Relaxed structures: Mg2Nb2O7

One point defect at a time was put into Mg2Nb2O7: Nb vacancy (6-fold site); Mg-on-Nb antisite (6-fold site); Nb interstitial. The perfect cell has 44 atoms. Its lattice was held, and the atoms relaxed.

Mg2Nb2O7 (P-1), relaxed in HSE06:
{"group": "P-1", "cell": {"a": 5.282, "b": 5.401, "c": 10.395, "alpha": 103.92, "beta": 95.39, "gamma": 100.18}, "sites": [["Mg", "2i", 0.0046, 0.2934, 0.0868], ["Mg", "2i", 0.0079, 0.2882, 0.5725], ["Nb", "2i", 0.3732, 0.3117, 0.8576], ["Nb", "2i", 0.426, 0.2453, 0.363], ["O", "2i", 0.1494, 0.46, 0.7623], ["O", "2i", 0.1521, 0.0662, 0.4194], ["O", "2i", 0.1618, 0.0782, 0.9195], ["O", "2i", 0.2768, 0.5657, 0.506], ["O", "2i", 0.2922, 0.5941, 0.0223], ["O", "2i", 0.3306, 0.3706, 0.2232], ["O", "2i", 0.446, 0.0537, 0.7107]]}

Mg2Nb2O7 (P-1), relaxed in PBEsol:
{"group": "P-1", "cell": {"a": 5.271, "b": 5.391, "c": 10.34, "alpha": 103.57, "beta": 94.2, "gamma": 100.85}, "sites": [["Mg", "2i", 0, 0.2892, 0.0864], ["Mg", "2i", 0.0067, 0.2886, 0.5727], ["Nb", "2i", 0.3798, 0.3209, 0.8562], ["Nb", "2i", 0.4307, 0.2518, 0.3609], ["O", "2i", 0.1495, 0.0679, 0.4162], ["O", "2i", 0.1574, 0.0838, 0.9181], ["O", "2i", 0.1611, 0.4744, 0.7586], ["O", "2i", 0.2785, 0.5666, 0.5028], ["O", "2i", 0.2929, 0.5993, 0.0207], ["O", "2i", 0.3273, 0.379, 0.2203], ["O", "2i", 0.4447, 0.0512, 0.7107]]}

Mg2Nb2O7 (P-1), relaxed in r2SCAN:
{"group": "P-1", "cell": {"a": 5.278, "b": 5.392, "c": 10.374, "alpha": 103.71, "beta": 95.23, "gamma": 100.23}, "sites": [["Mg", "2i", 0.0058, 0.2913, 0.0861], ["Mg", "2i", 0.0093, 0.2887, 0.5721], ["Nb", "2i", 0.3735, 0.3166, 0.8563], ["Nb", "2i", 0.4283, 0.2433, 0.3625], ["O", "2i", 0.1459, 0.4674, 0.7616], ["O", "2i", 0.1469, 0.0653, 0.4166], ["O", "2i", 0.1606, 0.0787, 0.9184], ["O", "2i", 0.2764, 0.5651, 0.5043], ["O", "2i", 0.2911, 0.5966, 0.0227], ["O", "2i", 0.3358, 0.3661, 0.2194], ["O", "2i", 0.4415, 0.0599, 0.7055]]}

Mg2Nb2O7 (P-1), relaxed in r2SCAN+D3(BJ)-ATM:
{"group": "P-1", "cell": {"a": 5.259, "b": 5.368, "c": 10.328, "alpha": 103.66, "beta": 95.0, "gamma": 100.26}, "sites": [["Mg", "2i", 0.0056, 0.29, 0.0857], ["Mg", "2i", 0.0094, 0.2889, 0.5721], ["Nb", "2i", 0.3743, 0.3189, 0.8556], ["Nb", "2i", 0.4285, 0.2432, 0.3622], ["O", "2i", 0.1429, 0.0652, 0.4144], ["O", "2i", 0.1462, 0.4715, 0.7609], ["O", "2i", 0.16, 0.0794, 0.9175], ["O", "2i", 0.2771, 0.5651, 0.5031], ["O", "2i", 0.2911, 0.5985, 0.0228], ["O", "2i", 0.3371, 0.3639, 0.2174], ["O", "2i", 0.4407, 0.0627, 0.7029]]}

A neutral Mg-on-Nb antisite (6-fold site) in Mg2Nb2O7 (P-1), 44-atom cell, spin-polarized, relaxed in HSE06:
44
Lattice="-4.371 -5.2791 -0.0641 6.1793 -5.3632 0.4524 -2.3903 2.8953 9.8045" pbc="T T T"
O 1.883 -2.322 0.409
O 2.846 -7.481 0.541
O 0.102 -5.857 0.807
O -0.886 -0.611 0.856
Mg 0.49 -3.895 1.138
Mg 1.413 -9.302 1.24
Nb -0.89 -7.3 1.42
Nb -1.933 -1.979 1.438
O -3.312 -3.786 2.162
O 1.912 -3.984 2.52
O -0.777 -3.041 2.494
O 0.128 -8.294 2.641
O -1.723 -6.166 2.833
O 3.435 -6.345 3.298
Nb -2.791 -4.857 3.545
Nb 2.338 -4.953 3.963
O 0.245 -0.676 4.201
Mg -0.374 -2.555 4.351
Mg 0.356 -7.893 4.549
O 0.99 -6.05 4.519
O -1.699 -4.168 4.973
O -4.229 -3.46 4.958
O 3.569 -4.239 5.262
O 1.059 -3.608 5.258
Mg -1.021 0.162 5.546
O -1.598 -1.701 5.723
Mg -0.229 -5.203 5.884
O -0.917 -7.051 6
Nb -2.977 -2.788 6.225
Nb 2.189 -2.929 6.667
O -3.998 -1.402 6.967
O 1.027 -1.627 7.336
O -0.886 0.684 7.48
O -2.635 -3.843 7.669
O 0.146 -4.81 7.761
O 2.684 -3.93 8.106
Mg 0.626 -0.136 8.565
Nb 1.363 -5.765 8.848
O -0.333 -2.028 8.846
O -5.791 -1.792 9.032
Mg -1.141 -3.955 9.114
Mg -2.021 1.546 9.109
O -3.325 -0.207 9.679
O -2.299 -5.471 9.856

A neutral Mg-on-Nb antisite (6-fold site) in Mg2Nb2O7 (P-1), 44-atom cell, spin-polarized, relaxed in PBEsol:
44
Lattice="-4.3275 -5.2352 -0.1269 6.1951 -5.3779 0.4878 -2.3079 2.9394 9.791" pbc="T T T"
O 1.849 -2.285 0.43
O 2.884 -7.431 0.504
O -0.831 -0.645 0.82
O 0.116 -5.868 0.86
Mg 0.544 -3.91 1.084
Mg 1.461 -9.298 1.198
Nb -0.903 -7.362 1.437
Nb -1.912 -2.009 1.401
O -3.254 -3.731 2.055
O 2.023 -3.849 2.464
O -0.761 -3.083 2.493
O 0.19 -8.352 2.65
O -1.648 -6.137 2.826
O 3.493 -6.308 3.268
Nb -2.703 -4.77 3.488
Nb 2.447 -4.875 3.927
O 0.276 -0.636 4.204
Mg -0.326 -2.515 4.331
O 1.067 -5.971 4.449
Mg 0.458 -7.833 4.53
O -4.106 -3.381 4.8
O -1.62 -4.131 4.958
O 1.159 -3.533 5.194
O 3.646 -4.248 5.286
Mg -0.966 0.2 5.606
O -1.546 -1.681 5.737
Mg -0.14 -5.146 5.85
O -0.83 -7.004 5.98
Nb -2.947 -2.777 6.193
Nb 2.221 -2.948 6.704
O -3.978 -1.372 6.887
O 1.123 -1.703 7.467
O -0.686 0.9 7.451
O -2.546 -3.878 7.626
O 0.377 -4.587 7.675
O 2.939 -4.037 8.071
Mg 0.612 -0.181 8.608
Nb 1.519 -5.663 8.808
O -0.493 -1.912 8.981
Mg -1.034 -3.856 9.083
Mg -1.846 1.631 9.056
O 0.449 -7.018 9.411
O -3.255 -0.213 9.66
O -2.207 -5.416 9.833

A neutral Mg-on-Nb antisite (6-fold site) in Mg2Nb2O7 (P-1), 44-atom cell, spin-polarized, relaxed in r2SCAN:
44
Lattice="-4.365 -5.2689 -0.0816 6.1764 -5.356 0.4498 -2.3749 2.9122 9.8008" pbc="T T T"
O 1.85 -2.307 0.411
O 2.831 -7.445 0.528
O 0.08 -5.872 0.83
O -0.868 -0.625 0.852
Mg 0.51 -3.914 1.108
Mg 1.423 -9.3 1.217
Nb -0.909 -7.346 1.433
Nb -1.919 -2.006 1.436
O -3.259 -3.808 2.102
O 1.995 -3.963 2.446
O -0.741 -3.071 2.494
O 0.172 -8.339 2.636
O -1.694 -6.214 2.892
O 3.47 -6.369 3.332
Nb -2.762 -4.851 3.533
Nb 2.381 -4.93 3.93
O 0.235 -0.662 4.199
Mg -0.382 -2.535 4.35
Mg 0.369 -7.859 4.524
O 0.991 -6.008 4.458
O -4.198 -3.428 4.887
O -1.681 -4.141 4.975
O 1.084 -3.572 5.217
O 3.587 -4.221 5.265
Mg -0.997 0.19 5.563
O -1.575 -1.679 5.762
Mg -0.197 -5.167 5.855
O -0.895 -7.013 5.99
Nb -2.992 -2.758 6.211
Nb 2.192 -2.912 6.663
O -4.043 -1.351 6.892
O 1.035 -1.604 7.341
O -0.849 0.79 7.465
O 0.16 -4.7 7.724
O -2.681 -3.824 7.676
O 2.731 -3.941 8.096
Mg 0.582 -0.135 8.578
Nb 1.37 -5.704 8.814
O -0.415 -1.977 8.883
O -5.807 -1.74 8.993
Mg -1.158 -3.913 9.106
Mg -1.98 1.584 9.097
O -3.319 -0.215 9.665
O -2.304 -5.468 9.835

A neutral Mg-on-Nb antisite (6-fold site) in Mg2Nb2O7 (P-1), 44-atom cell, spin-polarized, relaxed in r2SCAN+D3(BJ)-ATM:
44
Lattice="-4.3485 -5.2443 -0.0944 6.1555 -5.3319 0.4568 -2.3466 2.9067 9.7639" pbc="T T T"
O 1.835 -2.289 0.415
O 2.82 -7.4 0.525
O 0.079 -5.858 0.837
O -0.858 -0.633 0.851
Mg 0.513 -3.909 1.096
Mg 1.42 -9.268 1.204
Nb -0.912 -7.336 1.433
Nb -1.913 -2.013 1.428
O -3.234 -3.798 2.065
O 2.015 -3.941 2.416
O -0.737 -3.085 2.49
O 0.181 -8.33 2.63
O -1.671 -6.202 2.902
O 3.475 -6.355 3.346
Nb -2.735 -4.822 3.51
Nb 2.392 -4.9 3.912
O 0.238 -0.654 4.172
Mg -0.373 -2.518 4.331
O 0.991 -5.97 4.416
Mg 0.38 -7.817 4.503
O -4.164 -3.405 4.843
O -1.666 -4.116 4.965
O 1.1 -3.544 5.183
O 3.585 -4.2 5.263
Mg -0.974 0.198 5.545
Mg -0.178 -5.134 5.829
O -1.544 -1.665 5.76
O -0.873 -6.973 5.973
Nb -2.972 -2.735 6.182
Nb 2.192 -2.895 6.645
O -4.031 -1.316 6.822
O 1.039 -1.577 7.306
O -0.827 0.817 7.435
O 0.184 -4.638 7.684
O -2.672 -3.783 7.66
O 2.743 -3.916 8.08
Mg 0.588 -0.122 8.552
Nb 1.387 -5.659 8.773
O -0.412 -1.949 8.855
O -5.774 -1.718 8.936
Mg -1.142 -3.882 9.073
Mg -1.951 1.588 9.064
O -3.289 -0.224 9.623
O -2.28 -5.45 9.791

A neutral Nb interstitial in Mg2Nb2O7 (P-1), 44-atom cell, spin-polarized, relaxed in HSE06:
45
Lattice="-4.371 -5.2791 -0.0641 6.1793 -5.3632 0.4524 -2.3903 2.8953 9.8045" pbc="T T T"
O 1.718 -1.945 0.315
O 2.84 -7.461 0.505
O -0.298 -5.916 0.625
O -0.953 -0.684 0.816
Mg 0.477 -4.044 1.04
Mg 1.45 -9.407 1.265
Nb -0.973 -7.59 1.444
Nb -1.941 -2.06 1.484
O -3.217 -3.837 2.108
O 2.007 -3.881 2.368
O -0.708 -3.049 2.492
O 0.164 -8.505 2.689
O -1.749 -6.259 2.897
O 3.44 -6.345 3.272
Nb -2.75 -4.917 3.549
Nb 2.443 -4.847 3.89
O 0.228 -0.622 4.275
O 1.075 -5.949 4.392
Mg -0.393 -2.488 4.376
Mg 0.482 -7.866 4.509
O -4.161 -3.404 4.944
O -1.661 -4.162 4.977
O 1.143 -3.498 5.164
O 3.622 -4.277 5.262
Mg -0.977 0.233 5.745
Mg -0.169 -5.184 5.784
O -1.584 -1.676 5.841
O -0.739 -7.066 5.943
Nb -2.919 -2.867 6.259
Nb 2.248 -2.835 6.6
O -3.966 -1.447 7.109
O 1.251 -1.561 7.358
O -0.64 0.966 7.625
O 0.105 -4.708 7.653
O -2.501 -3.975 7.78
O 2.602 -3.993 8.043
Nb 1.286 -5.578 8.786
Nb -4.032 -2.811 8.789
Nb 0.454 -0.337 8.848
O -5.881 -1.779 9.004
Mg -2.267 1.484 9.037
Mg -1.062 -3.742 9.174
O -0.633 -1.755 9.341
O -3.386 -0.311 9.665
O -2.166 -5.533 9.831

A neutral Nb interstitial in Mg2Nb2O7 (P-1), 44-atom cell, spin-polarized, relaxed in PBEsol:
45
Lattice="-4.3275 -5.2352 -0.1269 6.1951 -5.3779 0.4878 -2.3079 2.9394 9.791" pbc="T T T"
O 1.7 -1.971 0.311
O 2.84 -7.471 0.506
O -0.306 -5.868 0.575
O -0.962 -0.69 0.793
Mg 0.479 -4.015 1.012
Mg 1.481 -9.404 1.243
Nb -0.973 -7.57 1.417
Nb -1.973 -2.071 1.466
O -3.254 -3.747 2.072
O 1.984 -3.808 2.325
O -0.758 -3.11 2.502
O 0.105 -8.57 2.713
O -1.698 -6.189 2.797
O 3.519 -6.303 3.286
Nb -2.65 -4.811 3.499
Nb 2.562 -4.748 3.854
O 1.178 -5.884 4.307
Mg -0.328 -2.451 4.345
O 0.288 -0.588 4.274
Mg 0.612 -7.804 4.461
O -4.055 -3.328 4.862
O -1.567 -4.123 4.98
O 1.236 -3.443 5.112
O 3.687 -4.253 5.33
Mg -0.032 -5.115 5.734
Mg -0.915 0.273 5.737
O -1.482 -1.637 5.845
O -0.589 -6.99 5.897
Nb -2.821 -2.852 6.232
Nb 2.349 -2.827 6.582
O -3.869 -1.42 7.101
O 1.37 -1.544 7.393
O 0.236 -4.625 7.612
O -0.538 1.037 7.619
O -2.387 -3.948 7.777
O 2.727 -3.975 8.048
Nb 1.427 -5.507 8.751
Nb -3.918 -2.781 8.774
Nb 0.571 -0.304 8.816
O -5.721 -1.747 8.999
Mg -2.206 1.526 9.033
Mg -0.93 -3.685 9.138
O -0.556 -1.718 9.314
O -3.29 -0.256 9.629
O -2.049 -5.478 9.816

A neutral Nb interstitial in Mg2Nb2O7 (P-1), 44-atom cell, spin-polarized, relaxed in r2SCAN:
45
Lattice="-4.365 -5.2689 -0.0816 6.1764 -5.356 0.4498 -2.3749 2.9122 9.8008" pbc="T T T"
O 1.707 -1.934 0.326
O 2.819 -7.447 0.507
O -0.301 -5.892 0.623
O -0.961 -0.684 0.808
Mg 0.485 -4.031 1.028
Mg 1.457 -9.401 1.238
Nb -0.965 -7.588 1.442
Nb -1.944 -2.074 1.49
O -3.198 -3.85 2.068
O 2.025 -3.885 2.331
O -0.69 -3.076 2.488
O 0.176 -8.534 2.683
O -1.728 -6.284 2.91
O 3.475 -6.366 3.318
Nb -2.731 -4.909 3.538
Nb 2.469 -4.833 3.878
O 0.221 -0.62 4.266
O 1.08 -5.936 4.354
Mg -0.397 -2.479 4.367
Mg 0.487 -7.845 4.491
O -4.147 -3.391 4.903
O -1.642 -4.142 4.973
O 1.153 -3.482 5.13
O 3.631 -4.252 5.28
Mg -0.96 0.251 5.742
Mg -0.139 -5.151 5.761
O -1.561 -1.651 5.847
O -0.709 -7.026 5.93
Nb -2.914 -2.846 6.242
Nb 2.253 -2.808 6.582
O -3.978 -1.412 7.078
O 1.251 -1.509 7.324
O 0.107 -4.634 7.624
O -0.64 1.011 7.621
O -2.49 -3.943 7.78
O 2.605 -3.951 8.049
Nb 1.294 -5.524 8.76
Nb -4.017 -2.768 8.791
Nb 0.47 -0.311 8.822
O -5.876 -1.761 8.986
Mg -2.258 1.508 9.033
Mg -1.048 -3.709 9.16
O -0.63 -1.735 9.315
O -3.365 -0.306 9.643
O -2.141 -5.506 9.804

A neutral Nb interstitial in Mg2Nb2O7 (P-1), 44-atom cell, spin-polarized, relaxed in r2SCAN+D3(BJ)-ATM:
45
Lattice="-4.3485 -5.2443 -0.0944 6.1555 -5.3319 0.4568 -2.3466 2.9067 9.7639" pbc="T T T"
O 1.704 -1.911 0.334
O 2.802 -7.397 0.509
O -0.289 -5.871 0.629
O -0.951 -0.698 0.801
Mg 0.478 -4.025 1.028
Mg 1.444 -9.375 1.231
Nb -0.963 -7.562 1.437
Nb -1.941 -2.08 1.484
O -3.19 -3.838 2.036
O 2.016 -3.87 2.309
O -0.695 -3.093 2.484
O 0.155 -8.54 2.686
O -1.702 -6.264 2.912
O 3.49 -6.35 3.332
Nb -2.705 -4.878 3.516
Nb 2.489 -4.8 3.86
O 0.228 -0.615 4.24
O 1.095 -5.906 4.317
Mg -0.388 -2.466 4.347
Mg 0.502 -7.807 4.47
O -4.11 -3.372 4.861
O -1.622 -4.121 4.959
O 1.172 -3.457 5.096
O 3.63 -4.232 5.285
Mg -0.111 -5.119 5.728
Mg -0.936 0.256 5.724
O -1.529 -1.639 5.841
O -0.676 -6.986 5.912
Nb -2.89 -2.823 6.216
Nb 2.261 -2.786 6.558
O -3.964 -1.382 7.025
O 1.256 -1.477 7.28
O 0.119 -4.576 7.581
O -0.624 1.032 7.592
O -2.469 -3.917 7.755
O 2.607 -3.915 8.036
Nb 1.294 -5.476 8.721
Nb -3.98 -2.716 8.754
Nb 0.485 -0.291 8.79
Mg -2.224 1.508 8.992
Mg -1.031 -3.676 9.124
O -0.615 -1.713 9.269
O 0.302 -7.068 9.386
O -3.339 -0.324 9.597
O -2.114 -5.483 9.763
